Relaxed structures from a DFT study of the reaction O-H* + ZrCp(NMe2)3 → O-Zr(C5H5)(NMe2)2* + HNMe2 (first ligand exchange) on amorphous HfO2 with 6.7 OH per nm²

They can include metastable forms and reference structures, such as a clean host or a free molecule. Learned potentials proposed many of the starting structures, and made any amorphous part.

A slab (C9H30Hf28N2O63Zr), relaxed in r2SCAN+rVV10 with the first 49 atoms held:
133
Lattice="11.0452 0 0 -0.3012 10.8186 0 0 0 32.5" pbc="T T F"
H 3.936 6.808 6
O 4.146 7.474 6.655
H 0.503 1.544 7.021
H 2.618 3.776 7.006
O 1.034 0.885 7.479
O 1.971 3.436 7.627
H 6.892 8.544 7.691
O 1.544 9.102 7.87
O 9.528 8.735 8.066
Hf 3.057 7.979 8.209
H 4.377 10.627 8.22
O 2.018 6.307 8.3
O 4.565 9.685 8.312
O 6.901 8.256 8.61
Hf -0.088 9.996 8.558
O 10.165 4.413 8.75
Hf 2.333 1.742 8.914
O 4.261 1.958 8.916
Hf 1.026 4.792 8.981
H 6.879 6.044 8.958
O 9.872 0.572 9.287
O 6.962 5.309 9.578
O 7.57 2.533 9.751
Hf 8.725 8.243 9.782
O 1.72 0.124 9.932
Hf 5.617 9.168 10.042
O 1.548 3.061 10.13
Hf 8.717 4.309 10.109
O 3.958 7.954 10.117
Hf 5.618 2.347 10.356
O 9.403 6.454 10.39
O 10.53 9.066 10.431
O 5.564 0.263 10.567
Hf 8.797 1.012 10.78
O 7.66 9.826 10.836
O 0.983 5.385 10.872
O 5.046 4.194 10.951
O 6.887 7.56 10.973
O 9.74 2.813 11.216
Hf 6.206 5.764 11.69
O 1.466 8.172 11.661
Hf 0.732 10.249 11.7
Hf -0.152 6.857 11.828
Hf 0.517 3.438 11.92
O 7.726 4.499 11.956
O 4.279 2.08 12.061
O 6.846 1.814 12.203
Hf 3.387 7.977 12.179
O 5.192 9.052 12.168
O 9.962 0.169 12.261
O 0.989 1.484 12.344
O 4.174 6.116 12.335
O 2.792 10.182 12.549
Hf 5.157 0.299 12.635
O 10.293 5.041 12.595
Hf 7.385 8.697 12.743
Hf 4.033 3.985 12.79
O 9.41 8.097 12.797
O 2.081 3.927 13.156
O 6.742 6.891 13.466
O 6.699 10.462 13.483
Hf 7.49 3.135 13.597
O 5.795 4.274 13.595
O 0.45 9.909 13.731
O 0.392 6.872 13.92
Hf 10.788 1.065 13.99
O -0.068 3.157 14.216
O 3.011 8.114 14.246
O 8.863 1.733 14.267
O 4.451 0.107 14.53
Hf 10.232 5.154 14.58
O 8.29 4.703 14.812
Hf 10.157 8.605 14.753
O 7.939 8.767 14.843
Hf 2.253 10.087 14.759
H 5.795 4.9 14.889
O 3.215 5.235 15.044
Hf 7.906 0.141 15.139
O 1.562 1.231 15.078
O 6.558 1.88 15.062
O 3.89 2.849 15.115
Hf 1.867 3.326 15.138
Hf 7.438 6.706 15.376
Hf 1.918 6.81 15.375
O 9.623 10.526 15.395
O 9.476 6.843 15.623
O 0.751 5.039 15.824
O 5.879 5.34 15.814
O 0.992 8.631 15.864
Hf 4.904 1.381 16.038
O 3.103 10.735 16.706
O 6.239 10.766 16.718
Hf 4.204 4.739 16.81
O 6.713 7.608 17.009
H 6.123 9.854 17.036
O 2.406 3.571 17.217
O 2.897 6.466 17.212
H 7.605 4.176 17.331
H 2.773 0.047 17.419
O 5.049 2.857 17.518
H 1.717 4.141 17.584
H 6.122 7.075 17.566
H 8.283 2.588 17.685
H 3.114 7.009 17.972
C 8.053 3.573 18.122
H 5.762 2.915 18.21
H 9.009 4.03 18.421
O 5.067 5.593 18.422
N 7.142 3.446 19.246
H 7.602 7.456 19.461
H 7.693 1.514 19.919
Zr 5.817 4.849 20.05
H 3.246 2.01 20.065
C 7.666 2.555 20.268
H 2.205 4.189 20.383
C 7.259 6.973 20.366
H 4.941 1.774 20.502
H 8.684 2.837 20.574
H 5.278 7.929 20.701
C 4.028 2.305 20.781
N 4.234 3.734 20.759
H 8.894 5.536 20.826
H 3.174 5.537 20.993
C 6.023 7.211 21.012
C 3.021 4.455 21.074
C 7.928 5.952 21.075
H 7.034 2.573 21.166
H 3.72 1.948 21.776
H 2.667 4.252 22.097
C 5.93 6.34 22.124
C 7.109 5.559 22.161
H 5.106 6.276 22.82
H 7.337 4.794 22.889
